Relaxed structures: SrB2PbO6

In SrB2PbO6, every O atom was replaced by S or Se. Each began in the structure of SrB2PbO6, and the atoms and the lattice relaxed within its symmetry.

SrB2PbO6 (R-3), relaxed in r2SCAN (VASP):
{"group": "R-3", "cell": {"a": 5.043, "c": 17.288}, "sites": [["B", "6c", 0, 0, 0.2373], ["O", "18f", 0.0276, 0.7416, 0.2405], ["Pb", "3b", 0, 0, 0.5], ["Sr", "3a", 0, 0, 0]]}

SrB2PbO6 (R-3), relaxed in BEEF-vdW (VASP):
{"group": "R-3", "cell": {"a": 5.115, "c": 17.612}, "sites": [["B", "6c", 0, 0, 0.2376], ["O", "18f", 0.025, 0.7423, 0.241], ["Pb", "3b", 0, 0, 0.5], ["Sr", "3a", 0, 0, 0]]}

SrB2PbO6 (R-3), relaxed in BLYP (SIESTA):
{"group": "R-3", "cell": {"a": 5.174, "c": 17.793}, "sites": [["B", "6c", 0, 0, 0.2383], ["O", "18f", 0.0183, 0.7394, 0.2418], ["Pb", "3b", 0, 0, 0.5], ["Sr", "3a", 0, 0, 0]]}

SrB2PbS6 (R-3), relaxed in PBEsol (VASP):
{"group": "R-3", "cell": {"a": 6.165, "c": 21.375}, "sites": [["B", "6c", 0, 0, 0.2367], ["Pb", "3b", 0, 0, 0.5], ["S", "18f", 0.0032, 0.7097, 0.76], ["Sr", "3a", 0, 0, 0]]}

SrB2PbS6 (R-3), relaxed in BEEF-vdW (VASP):
{"group": "R-3", "cell": {"a": 6.331, "c": 21.686}, "sites": [["B", "6c", 0, 0, 0.239], ["Pb", "3b", 0, 0, 0.5], ["S", "18f", 0.0012, 0.7153, 0.2421], ["Sr", "3a", 0, 0, 0]]}

SrB2PbS6 (R-3), relaxed in BLYP (SIESTA):
{"group": "R-3", "cell": {"a": 6.458, "c": 22.568}, "sites": [["B", "6c", 0, 0, 0.2426], ["Pb", "3b", 0, 0, 0.5], ["S", "18f", 0.0094, 0.2895, 0.756], ["Sr", "3a", 0, 0, 0]]}

SrB2PbSe6 (R-3), unstable to distortion according to a learned potential, relaxed in PBEsol (VASP):
{"group": "R-3", "cell": {"a": 6.493, "c": 22.599}, "sites": [["B", "6c", 0, 0, 0.238], ["Pb", "3b", 0, 0, 0.5], ["Se", "18f", 0.0117, 0.3034, 0.76], ["Sr", "3a", 0, 0, 0]]}

SrB2PbSe6 (R-3), unstable to distortion according to a learned potential, relaxed in BEEF-vdW (VASP):
{"group": "R-3", "cell": {"a": 6.7, "c": 23.147}, "sites": [["B", "6c", 0, 0, 0.2409], ["Pb", "3b", 0, 0, 0.5], ["Se", "18f", 0.009, 0.2951, 0.7575], ["Sr", "3a", 0, 0, 0]]}

SrB2PbSe6 (R-3), unstable to distortion according to a learned potential, relaxed in BLYP (SIESTA):
{"group": "R-3", "cell": {"a": 6.807, "c": 23.582}, "sites": [["B", "6c", 0, 0, 0.2446], ["Pb", "3b", 0, 0, 0.5], ["Se", "18f", 0.0078, 0.2936, 0.7545], ["Sr", "3a", 0, 0, 0]]}
